Relaxed structures: TiCoGe2

Films of TiCoGe2 with (100) faces were cut to different thicknesses. Each has the bulk's composition, and bare surfaces. Indices refer to the conventional cell of the ordered crystal (P4/nmm). The in-plane lattice was held at the bulk's, and all atoms relaxed.

TiCoGe2 (P4/nmm), relaxed in r2SCAN+rVV10:
{"group": "P4/nmm", "origin": 2, "cell": {"a": 3.694, "c": 8.31}, "sites": [["Co", "2a", 0.25, 0.75, 0], ["Ge", "2b", 0.25, 0.75, 0.5], ["Ge", "2c", 0.25, 0.25, 0.1709], ["Ti", "2c", 0.25, 0.25, 0.7492]]}

The (100) surface of TiCoGe2 (P4/nmm), 3.7 Å film, relaxed in r2SCAN:
8
Lattice="3.7037 0 0 0 8.3471 0 0 0 14.8454" pbc="T T F"
Ge 1.852 0.016 5.704
Ti 0 6.622 6.659
Co 0 0.812 6.912
Ge 0 3.485 6.966
Ge 1.852 4.863 7.879
Co 1.852 7.535 7.934
Ti 1.852 1.725 8.186
Ge 0 8.331 9.141

The (100) surface of TiCoGe2 (P4/nmm), 3.7 Å film, relaxed in PBEsol:
8
Lattice="3.6908 0 0 0 8.2399 0 0 0 14.8454" pbc="T T F"
Ge 1.845 0.008 5.705
Ti 0 6.515 6.648
Co 0 0.828 6.914
Ge 0 3.417 6.949
Ge 1.845 4.823 7.897
Co 1.845 7.412 7.931
Ti 1.845 1.725 8.197
Ge 0 8.232 9.141

The (100) surface of TiCoGe2 (P4/nmm), 3.7 Å film, relaxed in r2SCAN+rVV10:
8
Lattice="3.693 0 0 0 8.3143 0 0 0 14.8454" pbc="T T F"
Ge 1.846 0.016 5.707
Ti 0 6.587 6.651
Co 0 0.817 6.914
Ge 0 3.469 6.96
Ge 1.846 4.845 7.885
Co 1.846 7.497 7.932
Ti 1.846 1.727 8.195
Ge 0 8.298 9.138

The (100) surface of TiCoGe2 (P4/nmm), 5.5 Å film, relaxed in r2SCAN:
12
Lattice="3.7037 0 0 0 8.3471 0 0 0 16.6907" pbc="T T F"
Ti 1.852 1.652 6.334
Ge 1.852 7.15 6.335
Ge 0 3.858 6.51
Co 0 0.073 6.644
Co 1.852 0.207 8.345
Ge 0 1.691 8.345
Ge 1.852 4.4 8.345
Ti 0 6.42 8.345
Co 0 0.073 10.047
Ge 0 3.858 10.181
Ti 1.852 1.652 10.356
Ge 1.852 7.15 10.356

The (100) surface of TiCoGe2 (P4/nmm), 5.5 Å film, relaxed in PBEsol:
12
Lattice="3.6908 0 0 0 8.2399 0 0 0 16.6907" pbc="T T F"
Ge 0 3.953 6.443
Ge 1.845 6.952 6.395
Ti 1.845 1.804 6.478
Co 0 0.051 6.636
Co 1.845 0.108 8.345
Ge 0 1.637 8.345
Ge 1.845 4.188 8.345
Ti 0 6.242 8.345
Co 0 0.051 10.055
Ti 1.845 1.804 10.213
Ge 0 3.953 10.248
Ge 1.845 6.952 10.296

The (100) surface of TiCoGe2 (P4/nmm), 5.5 Å film, relaxed in r2SCAN+rVV10:
12
Lattice="3.693 0 0 0 8.3143 0 0 0 16.6907" pbc="T T F"
Ti 1.846 1.762 6.417
Ge 1.846 7.084 6.364
Ge 0 3.9 6.475
Co 0 0.061 6.623
Co 1.846 0.153 8.345
Ge 0 1.637 8.345
Ge 1.846 4.293 8.345
Ti 0 6.338 8.345
Co 0 0.061 10.068
Ge 0 3.9 10.216
Ti 1.846 1.762 10.273
Ge 1.846 7.084 10.326

The (100) surface of TiCoGe2 (P4/nmm), 7.4 Å film, relaxed in r2SCAN:
16
Lattice="3.7037 0 0 0 8.3471 0 0 0 18.5361" pbc="T T F"
Ge 1.852 7.26 6.301
Ge 0 3.944 6.457
Ti 1.852 1.79 6.588
Co 0 0.141 6.699
Ti 0 6.27 8.083
Ge 1.852 4.163 8.219
Co 1.852 0.113 8.4
Ge 0 1.584 8.518
Ge 1.852 6.763 10.018
Co 0 8.234 10.136
Ge 0 4.184 10.317
Ti 1.852 2.077 10.453
Co 1.852 8.206 11.837
Ti 0 6.557 11.948
Ge 1.852 4.403 12.079
Ge 0 1.087 12.235

The (100) surface of TiCoGe2 (P4/nmm), 7.4 Å film, relaxed in PBEsol:
16
Lattice="3.6908 0 0 0 8.2399 0 0 0 18.5361" pbc="T T F"
Ge 1.845 7.109 6.332
Ge 0 3.905 6.446
Ti 1.845 1.73 6.582
Co 0 0.134 6.726
Ti 0 6.177 8.105
Ge 1.845 4.08 8.235
Co 1.845 0.106 8.412
Ge 0 1.613 8.519
Ge 1.845 6.627 10.017
Co 0 8.134 10.125
Ge 0 4.16 10.301
Ti 1.845 2.063 10.431
Co 1.845 8.106 11.81
Ti 0 6.51 11.954
Ge 1.845 4.335 12.09
Ge 0 1.131 12.205

The (100) surface of TiCoGe2 (P4/nmm), 7.4 Å film, relaxed in r2SCAN+rVV10:
16
Lattice="3.693 0 0 0 8.3143 0 0 0 18.5361" pbc="T T F"
Ge 1.846 7.216 6.307
Ge 0 3.938 6.457
Ti 1.846 1.782 6.585
Co 0 0.138 6.701
Ti 0 6.245 8.094
Ge 1.846 4.139 8.225
Co 1.846 0.106 8.4
Ge 0 1.582 8.515
Ge 1.846 6.733 10.021
Co 0 8.208 10.136
Ge 0 4.175 10.311
Ti 1.846 2.069 10.442
Co 1.846 8.176 11.835
Ti 0 6.532 11.951
Ge 1.846 4.376 12.079
Ge 0 1.098 12.229

The (100) surface of TiCoGe2 (P4/nmm), 9.2 Å film, relaxed in r2SCAN:
20
Lattice="3.7037 0 0 0 8.3471 0 0 0 20.3815" pbc="T T F"
Ge 1.852 7.226 6.256
Ge 0 4.047 6.394
Ti 1.852 1.812 6.636
Co 0 0.092 6.656
Ge 1.852 4.18 8.189
Ti 0 6.282 8.169
Co 1.852 8.324 8.394
Ge 0 1.47 8.482
Ti 1.852 2.131 10.191
Ge 0 4.244 10.191
Ge 1.852 6.805 10.191
Co 0 8.22 10.191
Ge 0 1.47 11.9
Co 1.852 8.324 11.987
Ge 1.852 4.18 12.192
Ti 0 6.282 12.212
Co 0 0.092 13.726
Ti 1.852 1.812 13.746
Ge 0 4.047 13.987
Ge 1.852 7.226 14.126

The (100) surface of TiCoGe2 (P4/nmm), 9.2 Å film, relaxed in PBEsol:
20
Lattice="3.6908 0 0 0 8.2399 0 0 0 20.3815" pbc="T T F"
Ge 1.845 7.039 6.32
Ge 0 3.998 6.39
Ti 1.845 1.784 6.627
Co 0 0.078 6.671
Ge 1.845 4.131 8.2
Ti 0 6.215 8.218
Co 1.845 0 8.404
Ge 0 1.512 8.463
Ti 1.845 2.092 10.191
Ge 0 4.187 10.191
Ge 1.845 6.703 10.191
Co 0 8.157 10.191
Ge 0 1.512 11.918
Co 1.845 0 11.977
Ge 1.845 4.131 12.181
Ti 0 6.215 12.164
Co 0 0.078 13.711
Ti 1.845 1.784 13.755
Ge 0 3.998 13.992
Ge 1.845 7.039 14.061

The (100) surface of TiCoGe2 (P4/nmm), 9.2 Å film, relaxed in r2SCAN+rVV10:
20
Lattice="3.693 0 0 0 8.3143 0 0 0 20.3815" pbc="T T F"
Ge 1.846 7.174 6.274
Ge 0 4.031 6.398
Ti 1.846 1.807 6.629
Co 0 0.09 6.66
Ge 1.846 4.164 8.197
Ti 0 6.26 8.184
Co 1.846 8.296 8.398
Ge 0 1.475 8.477
Ti 1.846 2.121 10.191
Ge 0 4.227 10.191
Ge 1.846 6.778 10.191
Co 0 8.199 10.191
Ge 0 1.475 11.905
Co 1.846 8.296 11.984
Ge 1.846 4.164 12.184
Ti 0 6.26 12.198
Co 0 0.09 13.722
Ti 1.846 1.807 13.752
Ge 0 4.031 13.984
Ge 1.846 7.174 14.107
